Relaxed point defects in SiC (P63mc)

Each is one defect in a periodic cell, named by the atoms that it adds and removes. Nearby atoms may have rearranged, and its site needn't be the most stable one. Unless it was free, the lattice is the bulk crystal's, which may come from another functional.

Ti in place of one Si atom (C72Si71Ti), relaxed in r2SCAN:
144
Lattice="9.237 0 0 4.6185 7.9995 0 0 0 20.1367" pbc="T T T"
Si 7.695 2.662 0
Si 10.771 2.662 0
Si 9.233 5.33 0
Si 7.695 7.995 -0.001
Si 10.772 7.995 -0.001
Si 13.852 7.996 0.001
C 0.001 0.001 1.89
C 3.08 0 1.887
C 6.158 0 1.887
C 1.539 2.666 1.89
C 4.619 2.669 1.881
C 7.699 2.666 1.889
C 3.081 5.332 1.882
C 6.158 5.333 1.883
C 9.238 5.334 1.888
Si 3.086 1.782 2.508
Si 6.159 1.782 2.507
Si 9.24 1.781 2.52
Si 4.623 4.447 2.511
Si 7.7 4.449 2.509
Si 10.783 4.448 2.508
Si 6.163 7.111 2.509
Si 9.241 7.114 2.515
Si 12.32 7.111 2.508
C 3.092 1.79 4.39
C 6.159 1.788 4.39
C 9.244 1.783 4.424
C 4.628 4.452 4.4
C 7.701 4.453 4.393
C 10.791 4.452 4.391
C 6.166 7.112 4.393
C 9.245 7.118 4.405
C 12.323 7.11 4.391
Si 1.572 0.888 5.021
Si 4.628 0.9 5.034
Si 7.684 0.885 5.016
Si 3.091 3.565 5.031
Si 6.169 3.564 5.03
Si 9.25 3.587 5.021
Si 4.629 6.232 5.03
Si 7.707 6.23 5.035
Si 10.788 6.229 5.033
C 1.66 0.848 6.884
C 7.597 0.836 6.882
C 4.629 0.902 6.929
C 3.096 3.57 6.927
C 6.173 3.567 6.928
C 9.257 3.685 6.884
C 4.633 6.238 6.927
C 7.708 6.231 6.93
C 10.79 6.23 6.929
Ti 9.236 1.778 7.51
Si 3.102 1.791 7.557
Si 6.149 1.789 7.559
Si 4.631 4.456 7.554
Si 7.704 4.468 7.555
Si 10.795 4.463 7.556
Si 6.181 7.108 7.555
Si 9.246 7.119 7.554
Si 12.317 7.102 7.559
C 3.087 1.788 9.447
C 6.165 1.787 9.447
C 10.787 4.45 9.447
C 4.627 4.452 9.444
C 7.705 4.451 9.446
C 6.166 7.117 9.445
C 9.246 7.118 9.443
C 12.326 7.116 9.447
C 9.243 1.783 9.539
Si 3.085 0.005 10.072
Si 6.163 0.004 10.072
Si 1.549 2.673 10.089
Si 4.623 2.672 10.076
Si 7.697 2.674 10.089
Si 3.085 5.336 10.077
Si 6.163 5.337 10.075
Si 9.243 5.337 10.072
Si 4.624 7.996 10.09
C 3.08 0.001 11.96
C 6.16 0.001 11.961
C 1.547 2.671 11.977
C 4.62 2.669 11.964
C 7.692 2.672 11.977
C 3.082 5.333 11.965
C 6.159 5.333 11.963
C 9.239 5.333 11.961
C 4.62 7.992 11.977
Si 1.538 0.886 12.592
Si 4.617 0.887 12.587
Si 7.695 0.887 12.591
Si 3.08 3.555 12.595
Si 6.153 3.555 12.595
Si 9.235 3.554 12.592
Si 4.617 6.216 12.595
Si 7.696 6.22 12.587
Si 10.775 6.22 12.587
C 1.535 0.883 14.478
C 4.613 0.883 14.474
C 7.691 0.883 14.478
C 9.231 3.55 14.478
C 3.075 3.55 14.481
C 6.15 3.551 14.481
C 4.613 6.213 14.481
C 7.692 6.216 14.474
C 10.771 6.216 14.474
Si 3.071 1.769 15.107
Si 6.149 1.769 15.107
Si 9.229 1.769 15.107
Si 4.61 4.435 15.112
Si 7.689 4.436 15.107
Si 10.768 4.436 15.107
Si 6.15 7.102 15.107
Si 9.229 7.102 15.105
Si 12.308 7.102 15.107
C 3.067 1.766 17
C 6.146 1.766 17
C 9.225 1.766 17
C 4.606 4.432 17.004
C 7.686 4.433 16.999
C 10.765 4.433 17
C 6.146 7.099 17
C 9.226 7.099 16.998
C 12.304 7.099 17
Si 1.531 0.88 17.623
Si 4.61 0.88 17.622
Si 7.689 0.88 17.623
Si 3.069 3.546 17.624
Si 6.15 3.546 17.624
Si 9.228 3.547 17.623
Si 4.61 6.213 17.624
Si 7.689 6.213 17.622
Si 10.768 6.213 17.622
C 1.533 0.882 19.511
C 4.612 0.882 19.509
C 7.691 0.882 19.511
C 3.071 3.548 19.51
C 6.153 3.548 19.51
C 9.231 3.549 19.51
C 4.612 6.216 19.51
C 7.692 6.215 19.509
C 10.77 6.215 19.509
Si 4.615 2.663 20.133
Si 6.155 5.329 20.134
Si 12.312 5.329 20.134

Ti in place of one Si atom (C72Si71Ti, charge -2), relaxed in r2SCAN:
144
Lattice="9.237 0 0 4.6185 7.9995 0 0 0 20.1367" pbc="T T T"
Si 3.073 5.323 -0.001
Si 6.154 5.323 0.005
Si 9.233 5.329 0.007
Si 7.693 7.995 0.007
Si 10.77 7.992 0.005
C 1.632 2.733 1.841
C 7.61 2.727 1.84
C 4.618 7.884 1.848
C 3.076 0.003 1.896
C 6.157 0.004 1.895
C 4.621 2.671 1.89
C 6.16 5.337 1.895
C 9.235 5.34 1.894
C 12.314 5.339 1.893
Si 3.087 1.788 2.512
Si 6.161 1.792 2.516
Ti 9.247 1.776 2.538
Si 4.626 4.46 2.516
Si 7.693 4.457 2.508
Si 10.78 4.462 2.507
Si 6.158 7.106 2.516
Si 9.237 7.12 2.512
Si 12.322 7.115 2.519
C 3.089 1.799 4.409
C 6.166 1.798 4.411
C 4.626 4.467 4.407
C 7.709 4.467 4.409
C 10.784 4.468 4.408
C 6.168 7.132 4.415
C 9.246 7.134 4.409
C 12.321 7.133 4.414
C 9.247 1.797 4.563
Si 4.631 0.916 5.039
Si 3.091 3.581 5.036
Si 6.168 3.579 5.032
Si 4.627 6.246 5.034
Si 7.708 6.246 5.037
Si 10.79 6.247 5.04
Si 1.56 0.907 5.059
Si 7.701 0.908 5.057
Si 9.249 3.59 5.06
C 4.632 0.916 6.938
C 3.091 3.582 6.936
C 6.174 3.582 6.935
C 7.712 6.248 6.937
C 10.789 6.249 6.939
C 4.633 6.25 6.937
C 1.565 0.909 6.957
C 7.701 0.91 6.956
C 9.251 3.595 6.956
Si 3.093 1.803 7.569
Si 6.166 1.803 7.567
Si 9.248 1.803 7.557
Si 4.629 4.47 7.558
Si 7.708 4.472 7.567
Si 10.787 4.473 7.568
Si 6.172 7.134 7.568
Si 9.247 7.137 7.562
Si 12.324 7.134 7.567
C 9.245 1.805 9.448
C 4.626 4.469 9.447
C 9.245 7.138 9.449
C 3.089 1.806 9.453
C 6.164 1.805 9.452
C 7.704 4.472 9.452
C 10.786 4.472 9.453
C 6.167 7.135 9.453
C 12.324 7.133 9.452
Si 3.083 0.022 10.076
Si 6.164 0.021 10.077
Si 9.241 0.021 10.076
Si 4.625 2.689 10.079
Si 7.701 2.687 10.076
Si 10.781 2.688 10.076
Si 6.16 5.352 10.079
Si 9.242 5.354 10.076
Si 12.323 5.353 10.079
C 3.078 0.007 11.962
C 6.157 0.007 11.963
C 9.236 0.008 11.959
C 4.618 2.673 11.963
C 7.698 2.674 11.96
C 10.776 2.674 11.961
C 6.158 5.34 11.961
C 9.236 5.341 11.962
C 12.316 5.339 11.963
Si 1.535 0.893 12.584
Si 4.615 0.891 12.586
Si 7.696 0.893 12.581
Si 3.075 3.557 12.585
Si 6.157 3.559 12.582
Si 9.233 3.558 12.585
Si 4.617 6.227 12.581
Si 7.693 6.225 12.586
Si 10.773 6.224 12.586
C 1.531 0.882 14.471
C 4.611 0.879 14.472
C 7.691 0.881 14.469
C 3.07 3.546 14.47
C 6.153 3.547 14.468
C 9.229 3.547 14.472
C 4.612 6.216 14.466
C 7.69 6.215 14.472
C 10.77 6.214 14.473
Si 3.069 1.763 15.102
Si 6.148 1.763 15.101
Si 9.226 1.764 15.103
Si 4.609 4.431 15.093
Si 7.688 4.431 15.102
Si 10.766 4.431 15.102
Si 6.148 7.097 15.101
Si 9.227 7.096 15.105
Si 12.307 7.097 15.102
C 3.066 1.746 16.991
C 6.144 1.746 16.99
C 9.223 1.747 16.995
C 4.606 4.414 16.976
C 7.682 4.415 16.993
C 10.763 4.415 16.992
C 6.144 7.08 16.993
C 9.223 7.08 16.997
C 12.303 7.08 16.992
Si 1.531 0.864 17.624
Si 4.609 0.866 17.63
Si 7.683 0.863 17.625
Si 3.076 3.533 17.616
Si 6.14 3.531 17.615
Si 9.226 3.534 17.622
Si 4.607 6.191 17.617
Si 7.685 6.197 17.628
Si 10.769 6.198 17.629
C 1.533 0.88 19.507
C 4.611 0.879 19.512
C 7.689 0.879 19.507
C 3.079 3.549 19.488
C 6.142 3.546 19.491
C 9.231 3.553 19.501
C 4.612 6.203 19.492
C 7.688 6.212 19.513
C 10.77 6.213 19.512
Si 1.543 2.672 20.126
Si 4.61 2.662 20.131
Si 7.691 2.67 20.129
Si 4.615 7.984 20.131

Ti in place of one Si atom (C72Si71Ti, charge -1, atomic moments summing to 0.3 μB), relaxed in r2SCAN:
144
Lattice="9.237 0 0 4.6185 7.9995 0 0 0 20.1367" pbc="T T T"
Si 1.535 2.657 0.004
Si 7.696 2.658 0.004
Si 3.076 5.323 -0.002
Si 6.156 5.325 0
Si 9.234 5.325 0.004
Si 4.616 7.992 0.003
Si 7.695 7.99 0.003
Si 10.772 7.99 0.001
C 0.001 0 1.889
C 3.081 -0.001 1.89
C 1.539 2.665 1.891
C 4.62 2.668 1.881
C 7.7 2.666 1.89
C 3.082 5.331 1.881
C 6.159 5.332 1.883
C 9.239 5.333 1.89
C 10.777 7.998 1.888
Si 3.086 1.783 2.511
Si 6.16 1.783 2.51
Si 9.239 1.779 2.522
Si 4.624 4.448 2.514
Si 7.699 4.448 2.513
Si 10.784 4.448 2.512
Si 6.161 7.11 2.511
Si 9.241 7.114 2.52
Si 12.321 7.11 2.51
C 3.093 1.794 4.392
C 6.159 1.793 4.391
C 9.244 1.787 4.423
C 4.628 4.455 4.401
C 7.701 4.458 4.396
C 10.793 4.457 4.393
C 6.167 7.116 4.394
C 9.246 7.122 4.409
C 12.324 7.113 4.39
Si 1.573 0.894 5.025
Si 4.629 0.906 5.04
Si 7.684 0.889 5.017
Si 3.092 3.57 5.036
Si 6.169 3.569 5.035
Si 9.251 3.592 5.03
Si 4.63 6.236 5.033
Si 7.708 6.235 5.044
Si 10.79 6.234 5.041
C 7.594 0.843 6.876
C 1.667 0.853 6.881
C 4.632 0.913 6.934
C 3.098 3.579 6.932
C 6.174 3.577 6.931
C 9.258 3.699 6.886
C 4.634 6.244 6.929
C 7.708 6.24 6.938
C 10.795 6.24 6.936
Ti 9.234 1.78 7.523
Si 3.102 1.798 7.562
Si 6.156 1.799 7.565
Si 4.634 4.464 7.56
Si 7.709 4.472 7.564
Si 10.793 4.471 7.562
Si 6.177 7.121 7.562
Si 9.248 7.126 7.559
Si 12.325 7.116 7.564
C 3.089 1.793 9.45
C 4.629 4.459 9.45
C 6.168 7.123 9.45
C 9.248 7.124 9.446
C 6.168 1.794 9.453
C 7.706 4.459 9.451
C 10.789 4.457 9.45
C 12.328 7.123 9.452
C 9.247 1.795 9.555
Si 0.011 0.008 10.086
Si 3.086 0.01 10.075
Si 6.164 0.009 10.076
Si 1.548 2.68 10.094
Si 4.623 2.676 10.08
Si 7.706 2.683 10.089
Si 3.084 5.341 10.08
Si 6.169 5.345 10.077
Si 9.245 5.342 10.075
C 3.081 0.003 11.965
C 6.161 0.003 11.964
C 1.55 2.672 11.982
C 4.62 2.671 11.967
C 7.69 2.672 11.98
C 3.083 5.334 11.968
C 6.159 5.334 11.967
C 9.24 5.334 11.965
C 4.62 7.991 11.978
Si 1.538 0.887 12.588
Si 4.619 0.889 12.585
Si 7.694 0.886 12.592
Si 3.084 3.557 12.595
Si 6.15 3.554 12.598
Si 9.236 3.553 12.587
Si 4.615 6.215 12.597
Si 7.696 6.22 12.583
Si 10.778 6.221 12.585
C 1.535 0.878 14.479
C 4.613 0.88 14.476
C 7.692 0.879 14.481
C 3.075 3.547 14.485
C 6.151 3.548 14.485
C 9.231 3.546 14.479
C 4.613 6.21 14.484
C 7.692 6.212 14.475
C 10.771 6.213 14.477
Si 3.07 1.764 15.106
Si 6.151 1.766 15.105
Si 9.228 1.764 15.105
Si 4.611 4.432 15.111
Si 7.689 4.432 15.106
Si 10.767 4.431 15.106
Si 6.149 7.097 15.106
Si 9.228 7.097 15.103
Si 12.309 7.098 15.105
C 3.067 1.759 17
C 6.146 1.759 17
C 9.225 1.759 17.001
C 4.606 4.425 17.004
C 7.686 4.426 17.001
C 10.765 4.426 17.001
C 6.147 7.092 17.001
C 9.225 7.093 16.999
C 12.304 7.092 17
Si 1.531 0.873 17.625
Si 4.61 0.873 17.624
Si 7.688 0.873 17.624
Si 3.07 3.539 17.625
Si 6.149 3.539 17.625
Si 9.228 3.54 17.625
Si 4.609 6.206 17.624
Si 7.689 6.207 17.624
Si 10.767 6.207 17.624
C 1.534 0.876 19.512
C 4.612 0.876 19.51
C 7.691 0.876 19.511
C 3.071 3.542 19.511
C 6.153 3.542 19.51
C 9.231 3.543 19.512
C 4.612 6.21 19.51
C 7.692 6.21 19.511
C 10.77 6.209 19.511
Si 4.615 2.658 20.134

Ga in place of one Si atom (C72GaSi71, charge -1), relaxed in r2SCAN:
144
Lattice="9.237 0 0 4.6185 7.9995 0 0 0 20.1367" pbc="T T T"
Si 7.694 2.661 0.002
Si 10.772 2.661 0.001
Si 9.233 5.332 0.005
Si 7.695 7.994 0.006
Si 10.771 7.994 0.006
Si 13.85 7.996 0.002
C 0.001 0 1.897
C 1.541 2.667 1.895
C 4.619 2.666 1.891
C 7.697 2.668 1.896
C 3.079 5.333 1.891
C 6.16 5.333 1.892
C 9.237 5.338 1.899
C 7.702 7.997 1.899
C 10.773 7.998 1.899
Si 3.083 1.78 2.516
Si 6.161 1.78 2.516
Si 9.24 1.781 2.517
Si 4.622 4.447 2.512
Si 7.702 4.448 2.518
Si 10.779 4.448 2.516
Si 6.162 7.114 2.517
Si 9.241 7.114 2.526
Si 12.319 7.114 2.516
C 3.086 1.784 4.405
C 6.165 1.784 4.406
C 9.244 1.785 4.407
C 4.626 4.451 4.403
C 7.705 4.451 4.408
C 10.784 4.451 4.405
C 6.166 7.117 4.407
C 9.244 7.117 4.412
C 12.323 7.117 4.406
Si 1.549 0.898 5.038
Si 4.628 0.9 5.037
Si 7.708 0.898 5.038
Si 3.089 3.565 5.035
Si 6.167 3.565 5.036
Si 9.248 3.565 5.039
Si 4.628 6.231 5.036
Si 7.707 6.231 5.04
Si 10.788 6.23 5.039
C 1.553 0.901 6.931
C 4.632 0.903 6.927
C 7.711 0.901 6.93
C 3.093 3.568 6.927
C 6.171 3.568 6.928
C 9.25 3.568 6.932
C 4.632 6.234 6.928
C 7.71 6.233 6.929
C 10.791 6.233 6.928
Si 3.09 1.789 7.558
Si 6.168 1.788 7.558
Si 9.248 1.787 7.561
Si 4.629 4.454 7.558
Si 7.706 4.453 7.559
Si 10.789 4.453 7.559
Si 6.168 7.119 7.559
Si 9.248 7.121 7.551
Si 12.327 7.12 7.558
C 3.087 1.786 9.439
C 6.167 1.786 9.439
C 9.245 1.785 9.444
C 4.627 4.451 9.442
C 7.705 4.452 9.441
C 10.786 4.451 9.441
C 6.167 7.117 9.441
C 9.246 7.118 9.424
C 12.324 7.118 9.44
Si 0.005 0.004 10.08
Si 3.09 0.002 10.067
Si 6.159 0.003 10.068
Si 1.545 2.671 10.08
Si 4.624 2.67 10.076
Si 7.703 2.671 10.08
Si 3.085 5.338 10.076
Si 6.163 5.338 10.077
Si 9.242 5.343 10.068
C 9.239 5.341 11.938
C 7.705 7.996 11.937
C 10.771 7.997 11.939
C 0.002 0.002 11.958
C 4.62 2.667 11.958
C 7.7 2.667 11.959
C 10.776 2.667 11.959
C 3.079 5.332 11.958
C 6.159 5.334 11.96
Si 1.55 0.879 12.594
Si 4.615 0.882 12.585
Si 7.685 0.88 12.594
Si 3.074 3.55 12.592
Si 6.159 3.551 12.591
Si 9.234 3.567 12.595
Si 4.615 6.223 12.591
Si 7.7 6.221 12.586
Si 10.77 6.223 12.585
C 1.613 0.832 14.436
C 7.615 0.838 14.434
C 9.227 3.644 14.437
C 4.612 0.885 14.471
C 3.07 3.548 14.476
C 6.154 3.547 14.474
C 4.612 6.218 14.474
C 7.688 6.214 14.472
C 10.773 6.215 14.471
Si 3.068 1.752 15.09
Si 6.153 1.753 15.09
Ga 9.23 1.771 15.107
Si 4.61 4.435 15.099
Si 7.704 4.44 15.091
Si 10.751 4.442 15.09
Si 6.161 7.114 15.091
Si 9.227 7.101 15.093
Si 12.296 7.114 15.09
C 3.065 1.762 16.996
C 6.148 1.763 16.995
C 4.606 4.432 16.998
C 7.69 4.431 16.997
C 10.76 4.432 16.996
C 6.147 7.103 16.998
C 9.225 7.099 16.995
C 12.303 7.102 16.996
C 9.224 1.766 17.111
Si 1.521 0.886 17.634
Si 4.61 0.881 17.615
Si 7.697 0.885 17.632
Si 3.065 3.543 17.611
Si 6.153 3.544 17.61
Si 9.228 3.536 17.635
Si 4.609 6.217 17.611
Si 7.687 6.212 17.614
Si 10.769 6.212 17.614
C 1.541 0.875 19.531
C 4.612 0.88 19.514
C 7.681 0.877 19.529
C 3.072 3.548 19.51
C 6.152 3.548 19.509
C 9.229 3.56 19.533
C 4.612 6.216 19.51
C 7.691 6.216 19.514
C 10.768 6.216 19.514
Si 4.615 2.662 20.132
Si 6.154 5.329 20.133
Si 12.312 5.33 20.132

Ga in place of one Si atom (C72GaSi71, charge +1), relaxed in r2SCAN:
144
Lattice="9.237 0 0 4.6185 7.9995 0 0 0 20.1367" pbc="T T T"
Si 4.604 2.661 0.015
Si 7.683 2.662 0.021
Si 10.762 2.661 0.019
Si 6.145 5.328 0.014
Si 9.222 5.331 0.024
Si 12.302 5.327 0.015
Si 7.685 7.992 0.023
Si 10.759 7.992 0.025
Si 13.842 7.993 0.02
C 3.077 0 1.903
C 6.151 0 1.905
C 9.232 0.001 1.901
C 4.614 2.668 1.898
C 7.692 2.669 1.902
C 10.772 2.668 1.901
C 6.154 5.335 1.897
C 9.232 5.338 1.905
C 12.311 5.335 1.898
Si 3.078 1.782 2.527
Si 6.156 1.782 2.528
Si 9.236 1.782 2.527
Si 4.617 4.449 2.525
Si 7.696 4.449 2.528
Si 10.775 4.449 2.528
Si 6.157 7.115 2.527
Si 9.235 7.115 2.534
Si 12.315 7.115 2.528
C 3.084 1.788 4.411
C 6.162 1.788 4.411
C 9.242 1.788 4.411
C 4.623 4.454 4.41
C 7.702 4.454 4.412
C 10.782 4.454 4.412
C 6.163 7.12 4.411
C 9.242 7.121 4.415
C 12.321 7.12 4.411
Si 1.547 0.901 5.038
Si 4.626 0.903 5.039
Si 7.705 0.901 5.039
Si 3.088 3.568 5.039
Si 6.165 3.568 5.039
Si 9.245 3.568 5.039
Si 4.627 6.234 5.039
Si 7.705 6.234 5.039
Si 10.785 6.234 5.039
C 1.552 0.905 6.931
C 4.63 0.906 6.93
C 7.709 0.905 6.932
C 3.092 3.572 6.931
C 6.17 3.572 6.932
C 9.249 3.572 6.932
C 4.631 6.238 6.932
C 7.709 6.238 6.93
C 10.79 6.237 6.93
Si 3.089 1.793 7.55
Si 6.168 1.793 7.549
Si 7.707 4.459 7.55
Si 6.168 7.125 7.549
Si 9.248 7.125 7.542
Si 12.327 7.124 7.549
Si 9.247 1.792 7.551
Si 4.629 4.459 7.551
Si 10.788 4.458 7.55
C 3.086 1.79 9.439
C 6.164 1.79 9.439
C 9.243 1.79 9.44
C 4.626 4.456 9.442
C 7.704 4.456 9.439
C 10.785 4.455 9.439
C 6.165 7.121 9.438
C 9.244 7.122 9.424
C 12.324 7.121 9.439
Si 6.161 0.009 10.049
Si 0.006 0.01 10.059
Si 3.089 0.009 10.051
Si 1.544 2.676 10.063
Si 4.623 2.677 10.062
Si 7.703 2.677 10.061
Si 3.084 5.343 10.062
Si 6.164 5.344 10.062
Si 9.243 5.348 10.052
C 9.234 5.345 11.933
C 7.703 7.998 11.932
C 10.763 7.997 11.935
C 9.235 0.001 11.951
C 4.615 2.673 11.955
C 7.693 2.672 11.952
C 10.773 2.67 11.953
C 6.156 5.337 11.956
C 12.315 5.335 11.955
Si 1.548 0.888 12.572
Si 4.614 0.894 12.571
Si 7.691 0.891 12.566
Si 3.072 3.556 12.58
Si 6.155 3.558 12.581
Si 9.236 3.572 12.574
Si 4.615 6.226 12.581
Si 7.698 6.227 12.576
Si 10.773 6.224 12.573
C 1.598 0.82 14.422
C 7.577 0.818 14.416
C 9.208 3.641 14.425
C 4.596 0.878 14.463
C 3.06 3.549 14.471
C 6.143 3.552 14.471
C 4.604 6.214 14.47
C 7.683 6.215 14.467
C 10.754 6.212 14.464
Si 3.06 1.776 15.112
Si 6.145 1.784 15.116
Ga 9.247 1.793 15.128
Si 4.605 4.439 15.11
Si 10.757 4.438 15.109
Si 7.697 4.451 15.104
Si 6.159 7.107 15.104
Si 9.221 7.104 15.111
Si 12.306 7.1 15.114
C 3.05 1.763 16.999
C 6.135 1.765 17.001
C 4.592 4.429 17
C 7.674 4.432 16.998
C 10.748 4.429 16.999
C 6.134 7.097 16.997
C 9.213 7.098 17
C 12.292 7.098 17
C 9.212 1.765 17.097
Si 4.591 0.873 17.637
Si 3.05 3.54 17.636
Si 6.135 3.544 17.634
Si 4.596 6.209 17.633
Si 7.672 6.208 17.635
Si 10.749 6.207 17.637
Si 1.506 0.87 17.653
Si 7.676 0.875 17.655
Si 9.206 3.537 17.654
C 1.532 0.877 19.532
C 4.603 0.881 19.519
C 7.674 0.878 19.532
C 3.063 3.548 19.518
C 6.143 3.549 19.516
C 9.221 3.559 19.534
C 4.603 6.215 19.515
C 7.684 6.216 19.519
C 10.76 6.216 19.519

Ga in place of one Si atom (C72GaSi71, atomic moments summing to 0.6 μB), relaxed in r2SCAN:
144
Lattice="9.237 0 0 4.6185 7.9995 0 0 0 20.1367" pbc="T T T"
Si 4.612 2.661 0.005
Si 7.692 2.662 0.01
Si 10.769 2.661 0.01
Si 6.154 5.329 0.005
Si 9.231 5.33 0.013
Si 12.309 5.328 0.005
Si 7.693 7.992 0.014
Si 10.767 7.992 0.015
Si 13.85 7.994 0.01
C 1.54 2.667 1.897
C 4.618 2.666 1.893
C 7.695 2.667 1.897
C 3.079 5.332 1.893
C 6.157 5.332 1.893
C 9.237 5.336 1.899
C 4.617 7.998 1.896
C 7.7 7.997 1.899
C 10.772 7.997 1.9
Si 3.082 1.78 2.521
Si 6.16 1.78 2.52
Si 9.24 1.78 2.519
Si 4.621 4.446 2.519
Si 7.701 4.448 2.52
Si 10.779 4.447 2.52
Si 6.161 7.113 2.519
Si 9.24 7.113 2.527
Si 12.318 7.113 2.52
C 3.086 1.785 4.407
C 6.165 1.785 4.406
C 9.244 1.785 4.405
C 4.626 4.451 4.406
C 7.704 4.451 4.406
C 10.785 4.451 4.407
C 6.165 7.117 4.405
C 9.244 7.118 4.411
C 12.324 7.117 4.406
Si 1.549 0.898 5.036
Si 4.629 0.9 5.037
Si 7.708 0.898 5.036
Si 3.09 3.565 5.036
Si 6.168 3.565 5.036
Si 9.247 3.565 5.035
Si 4.629 6.232 5.036
Si 7.707 6.231 5.036
Si 10.788 6.231 5.036
C 1.555 0.902 6.928
C 4.633 0.903 6.927
C 7.712 0.902 6.928
C 3.095 3.569 6.929
C 6.172 3.569 6.929
C 9.252 3.569 6.928
C 4.633 6.234 6.929
C 7.712 6.234 6.927
C 10.793 6.234 6.926
Si 9.25 7.121 7.544
Si 3.091 1.789 7.552
Si 6.17 1.789 7.551
Si 9.249 1.788 7.552
Si 4.631 4.455 7.554
Si 7.709 4.455 7.551
Si 10.789 4.454 7.552
Si 6.17 7.121 7.55
Si 12.328 7.121 7.551
C 3.089 1.787 9.439
C 6.168 1.787 9.438
C 9.247 1.786 9.439
C 4.629 4.453 9.442
C 7.707 4.453 9.438
C 10.787 4.452 9.438
C 6.168 7.118 9.437
C 9.248 7.119 9.423
C 12.328 7.118 9.438
Si 0.009 0.006 10.064
Si 3.091 0.003 10.055
Si 6.163 0.004 10.053
Si 1.546 2.672 10.068
Si 4.625 2.672 10.066
Si 7.705 2.673 10.065
Si 3.086 5.338 10.066
Si 6.167 5.339 10.067
Si 9.245 5.344 10.056
C 9.24 5.343 11.934
C 7.708 7.997 11.933
C 10.772 7.996 11.936
C 1.542 2.667 11.955
C 4.621 2.669 11.956
C 7.699 2.67 11.953
C 3.083 5.334 11.957
C 6.162 5.334 11.957
C 4.622 7.997 11.952
Si 1.551 0.881 12.574
Si 4.618 0.887 12.571
Si 7.693 0.886 12.566
Si 3.076 3.553 12.583
Si 6.159 3.554 12.584
Si 9.238 3.568 12.577
Si 4.62 6.221 12.584
Si 7.702 6.223 12.578
Si 10.775 6.22 12.574
C 1.609 0.821 14.424
C 7.587 0.818 14.419
C 9.218 3.643 14.427
C 4.609 0.878 14.464
C 3.068 3.548 14.473
C 6.152 3.552 14.473
C 4.614 6.214 14.472
C 7.692 6.215 14.468
C 10.767 6.213 14.465
Si 3.067 1.77 15.109
Si 6.148 1.781 15.114
Ga 9.253 1.79 15.126
Si 4.61 4.436 15.108
Si 7.702 4.449 15.1
Si 10.761 4.438 15.105
Si 6.166 7.104 15.101
Si 9.228 7.1 15.106
Si 12.311 7.095 15.112
C 3.061 1.764 17
C 6.146 1.765 17.003
C 4.603 4.431 17
C 7.685 4.433 16.998
C 10.759 4.43 16.999
C 6.145 7.099 16.998
C 9.224 7.099 16.999
C 12.302 7.1 17.002
C 9.221 1.765 17.102
Si 1.519 0.875 17.645
Si 4.605 0.877 17.629
Si 7.69 0.879 17.649
Si 3.064 3.544 17.627
Si 6.149 3.547 17.627
Si 9.22 3.539 17.646
Si 4.609 6.213 17.626
Si 7.685 6.211 17.627
Si 10.763 6.21 17.628
C 1.539 0.876 19.531
C 4.609 0.88 19.516
C 7.68 0.876 19.533
C 3.069 3.547 19.515
C 6.149 3.547 19.515
C 9.228 3.558 19.531
C 4.609 6.214 19.514
C 7.69 6.215 19.516
C 10.767 6.215 19.516
